Relaxed surfaces of La2TeO2 (I4/mmm)

Miller indices refer to the conventional cell with roughly a = 4.1 Å, c = 13.2 Å. A slab's termination, or an adsorbate's site, needn't be the most stable one. Unless it was free, the lattice is the bulk crystal's, which may come from another functional.

A (001) slab (8 La, 8 O and 4 Te atoms), relaxed in r2SCAN:
20
Lattice="5.8422 0 0 0 5.8422 0 0 0 28.7986" pbc="T T F"
Te 0 0 8.138
La 2.921 0 9.92
La 0 2.921 9.92
O 1.495 1.495 11.11
O 4.347 1.495 11.11
O 1.495 4.347 11.11
O 4.347 4.347 11.11
La 0 0 12.239
La 2.921 2.921 12.364
Te 2.921 0 14.399
Te 0 2.921 14.399
La 2.921 2.921 16.435
La 0 0 16.559
O 1.495 1.495 17.689
O 4.347 1.495 17.689
O 1.495 4.347 17.689
O 4.347 4.347 17.689
La 2.921 0 18.878
La 0 2.921 18.878
Te 0 0 20.661

A (001) slab with Te beyond the crystal's formula (4 La, 4 O and 3 Te atoms, net moment 0.7 μB), relaxed in r2SCAN:
11
Lattice="4.1311 0 0 0 4.1311 0 0 0 28.7986" pbc="T T F"
Te 0 0 7.753
La 2.066 2.066 9.864
O 2.066 0 11.084
O 0 2.066 11.084
La 0 0 12.252
Te 2.066 2.066 14.399
La 0 0 16.547
O 2.066 0 17.715
O 0 2.066 17.715
La 2.066 2.066 18.934
Te 0 0 21.046

A (001) slab with La2O2 beyond the crystal's formula (4 La, 4 O and 1 Te atoms, net moment 2 μB), relaxed in r2SCAN:
9
Lattice="4.1311 0 0 0 4.1311 0 0 0 24.6106" pbc="T T F"
La 0 0 7.855
O 2.066 0 9.028
O 0 2.066 9.028
La 2.066 2.066 10.219
Te 0 0 12.305
La 2.066 2.066 14.391
O 2.066 0 15.583
O 0 2.066 15.583
La 0 0 16.756
